Relaxed crystal structures

DyHS (P-6m2), relaxed in r2SCAN:
{"group": "P-6m2", "cell": {"a": 3.736, "c": 3.735}, "sites": [["Dy", "1a", 0, 0, 0], ["H", "1c", "1/3", "2/3", 0], ["S", "1f", "2/3", "1/3", 0.5]]}

YSF (P4/nmm), relaxed in r2SCAN:
{"group": "P4/nmm", "origin": 2, "cell": {"a": 3.778, "c": 6.822}, "sites": [["Y", "2c", 0.25, 0.25, 0.2271], ["F", "2a", 0.75, 0.25, 0], ["S", "2c", 0.25, 0.25, 0.6457]]}

ThOS (P4/nmm), relaxed in r2SCAN:
{"group": "P4/nmm", "origin": 2, "cell": {"a": 3.977, "c": 6.775}, "sites": [["Th", "2c", 0.25, 0.25, 0.1996], ["O", "2a", 0.75, 0.25, 0], ["S", "2c", 0.25, 0.25, 0.6392]]}

ZrOS (P4/nmm), relaxed in r2SCAN:
{"group": "P4/nmm", "origin": 2, "cell": {"a": 3.601, "c": 6.374}, "sites": [["Zr", "2c", 0.25, 0.25, 0.1959], ["O", "2a", 0.75, 0.25, 0], ["S", "2c", 0.25, 0.25, 0.6287]]}

RhPS (Pmn21), relaxed in r2SCAN:
{"group": "Pmn2_1", "cell": {"a": 3.559, "b": 4.63, "c": 5.663}, "sites": [["Rh", "2a", 0, 0.7631, 0], ["P", "2a", 0, 0.9447, 0.3833], ["S", "2a", 0, 0.5693, 0.6104]]}

IrPS (Pmn21), relaxed in r2SCAN:
{"group": "Pmn2_1", "cell": {"a": 3.609, "b": 4.589, "c": 5.663}, "sites": [["Ir", "2a", 0, 0.7625, 0], ["P", "2a", 0, 0.9501, 0.3812], ["S", "2a", 0, 0.5642, 0.6105]]}

IrAsS (Pmn21), relaxed in r2SCAN:
{"group": "Pmn2_1", "cell": {"a": 3.708, "b": 4.711, "c": 5.814}, "sites": [["Ir", "2a", 0, 0.7459, 0], ["As", "2a", 0, 0.9567, 0.3791], ["S", "2a", 0, 0.5562, 0.6189]]}

IrSbS (Pmn21), relaxed in r2SCAN:
{"group": "Pmn2_1", "cell": {"a": 3.867, "b": 4.964, "c": 6.07}, "sites": [["Ir", "2a", 0, 0.731, 0], ["Sb", "2a", 0, 0.9612, 0.3782], ["S", "2a", 0, 0.5498, 0.6274]]}

PtSiS (Pmn21), relaxed in r2SCAN:
{"group": "Pmn2_1", "cell": {"a": 3.624, "b": 4.823, "c": 5.762}, "sites": [["Pt", "2a", 0, 0.7673, 0], ["Si", "2a", 0, 0.9432, 0.3848], ["S", "2a", 0, 0.5705, 0.609]]}

OsSeS (Pmn21), relaxed in r2SCAN:
{"group": "Pmn2_1", "cell": {"a": 3.707, "b": 4.739, "c": 5.819}, "sites": [["Os", "2a", 0, 0.7352, 0], ["Se", "2a", 0, 0.9611, 0.3773], ["S", "2a", 0, 0.5383, 0.6289]]}
